Relaxed structures: Fm-3m NiO(100) on P4/nmm PrOBr(001)

2 cells of NiO(100) on 2 of PrOBr(001), with [011] along [110]; the film is strained by −1.0% and −1.2% in the plane and +0.8% along its normal. The learned potential PET-MAD placed the film on the substrate, for up to three pairs of terminations. DFT then relaxed up to 6 Å on each side of the interface, with the rest of the substrate held and the rest of the film rigid, and the same atoms of each slab alone.

The interface (12 Br, 36 Ni, 48 O and 12 Pr atoms), relaxed in r2SCAN+rVV10:
108
Lattice="4.1023 4.1023 0 -4.1023 4.1023 0 0 0 53.76" pbc="T T F"
Br -2.051 4.104 6.716
Br 2.051 4.104 6.716
Pr 0.004 2.05 8.319
Pr 0.004 6.153 8.319
O -2.046 2.052 9.532
O -4.095 4.104 9.534
O 0.007 4.104 9.534
O -2.046 6.154 9.532
Pr -2.051 4.105 10.752
Pr 2.051 4.105 10.752
Br 0 2.051 12.261
Br 0 6.153 12.261
Br -2.051 4.102 14.273
Br 2.051 4.102 14.273
Pr 0 2.051 15.765
Pr 0 6.153 15.765
O 0 0 16.951
O -2.051 2.051 16.951
O 2.051 2.051 16.951
O 0 4.102 16.951
Pr -2.051 4.102 18.136
Pr 2.051 4.102 18.136
Br 0 2.051 19.628
Br 0 6.153 19.628
Br -2.051 4.102 21.64
Br 2.051 4.102 21.64
Pr 0 2.051 23.174
Pr 0 6.153 23.174
O 0 -0.001 24.368
O -2.051 2.05 24.368
O 2.051 2.051 24.368
O 0 4.102 24.368
Pr -2.051 4.102 25.563
Pr 2.051 4.102 25.563
Br -0.001 2.051 27.174
Br -0.001 6.153 27.174
Ni -0.004 2.059 30.13
Ni -0.004 6.161 30.13
O -0.005 0.009 30.161
O -2.056 2.059 30.161
O 2.046 2.059 30.161
Ni -2.053 4.107 30.188
O -0.005 4.111 30.161
Ni 2.049 4.107 30.188
Ni -0.012 0.016 32.221
Ni -2.063 2.067 32.221
O -0.013 2.067 32.225
Ni 2.039 2.067 32.221
O -2.065 4.12 32.24
Ni -0.012 4.118 32.221
O 2.037 4.12 32.24
O -0.013 6.17 32.225
O -0.015 0.02 34.323
O -2.066 2.071 34.323
Ni -0.015 2.071 34.317
O 2.036 2.071 34.323
Ni -2.066 4.122 34.323
O -0.015 4.122 34.323
Ni 2.036 4.122 34.323
Ni -0.015 6.173 34.317
Ni -0.02 0.025 36.41
Ni -2.071 2.076 36.41
O -0.02 2.076 36.41
Ni 2.031 2.076 36.41
O -2.071 4.127 36.41
Ni -0.02 4.127 36.41
O 2.031 4.127 36.41
O -0.02 6.178 36.41
O -0.023 0.029 38.501
O -2.075 2.08 38.501
Ni -0.023 2.08 38.501
O 2.028 2.08 38.501
Ni -2.075 4.131 38.501
O -0.023 4.131 38.501
Ni 2.028 4.131 38.501
Ni -0.023 6.182 38.501
Ni -0.027 0.032 40.592
Ni -2.078 2.083 40.592
O -0.027 2.083 40.592
Ni 2.024 2.083 40.592
O -2.078 4.134 40.592
Ni -0.027 4.134 40.592
O 2.024 4.134 40.592
O -0.027 6.186 40.592
O -0.028 0.031 42.697
O -2.078 2.082 42.696
Ni -0.027 2.082 42.715
O 2.023 2.082 42.697
Ni -2.078 4.133 42.716
O -0.027 4.133 42.696
Ni 2.024 4.133 42.715
Ni -0.027 6.184 42.716
Ni -0.028 0.03 44.832
Ni -2.079 2.081 44.832
O -0.029 2.081 44.811
Ni 2.023 2.081 44.832
O -2.079 4.132 44.812
Ni -0.028 4.132 44.832
O 2.022 4.132 44.811
O -0.028 6.184 44.812
Ni -0.027 2.08 46.944
Ni -2.079 4.131 46.945
Ni 2.024 4.131 46.944
Ni -0.028 6.182 46.945
O -0.028 0.029 46.956
O -2.079 2.08 46.955
O 2.023 2.08 46.956
O -0.028 4.131 46.955

The strained slab of Fm-3m NiO(100) alone (36 Ni and 36 O atoms), relaxed in r2SCAN+rVV10:
72
Lattice="4.1023 4.1023 0 -4.1023 4.1023 0 0 0 30.24" pbc="T T F"
O -0.003 0.008 6.747
O -2.055 2.059 6.747
O 2.048 2.059 6.747
O -0.003 4.11 6.747
Ni -0.001 2.057 6.761
Ni -2.052 4.108 6.761
Ni 2.05 4.108 6.761
Ni -0.001 6.159 6.761
Ni -0.01 0.015 8.816
Ni -2.061 2.066 8.816
O -0.011 2.067 8.83
Ni 2.041 2.066 8.816
O -2.062 4.118 8.83
Ni -0.01 4.117 8.816
O 2.04 4.118 8.83
O -0.011 6.17 8.83
O -0.01 0.017 10.929
O -2.061 2.068 10.929
Ni -0.01 2.068 10.925
O 2.041 2.068 10.929
Ni -2.061 4.119 10.925
O -0.01 4.119 10.929
Ni 2.041 4.119 10.925
Ni -0.01 6.17 10.925
Ni -0.01 0.018 13.029
Ni -2.061 2.069 13.029
O -0.01 2.069 13.029
Ni 2.041 2.069 13.029
O -2.061 4.12 13.029
Ni -0.01 4.12 13.029
O 2.041 4.12 13.029
O -0.01 6.171 13.029
O -0.013 0.021 15.121
O -2.065 2.072 15.121
Ni -0.013 2.072 15.121
O 2.038 2.072 15.121
Ni -2.064 4.123 15.121
O -0.013 4.123 15.121
Ni 2.038 4.123 15.121
Ni -0.013 6.175 15.121
Ni -0.017 0.025 17.212
Ni -2.068 2.076 17.212
O -0.017 2.076 17.212
Ni 2.034 2.076 17.212
O -2.068 4.127 17.212
Ni -0.017 4.127 17.212
O 2.034 4.127 17.212
O -0.017 6.178 17.212
O -0.018 0.024 19.316
O -2.068 2.075 19.316
Ni -0.017 2.075 19.335
O 2.034 2.075 19.316
Ni -2.068 4.126 19.336
O -0.017 4.126 19.316
Ni 2.034 4.126 19.335
Ni -0.017 6.177 19.336
O -0.019 2.073 21.431
O -2.069 4.125 21.432
O 2.033 4.125 21.431
O -0.018 6.176 21.432
Ni -0.018 0.023 21.452
Ni -2.069 2.074 21.452
Ni 2.033 2.074 21.452
Ni -0.018 4.125 21.452
O -0.018 0.021 23.575
O -2.069 2.073 23.575
Ni -0.017 2.072 23.563
O 2.034 2.072 23.575
Ni -2.069 4.123 23.565
O -0.018 4.124 23.575
Ni 2.034 4.124 23.563
Ni -0.017 6.175 23.565
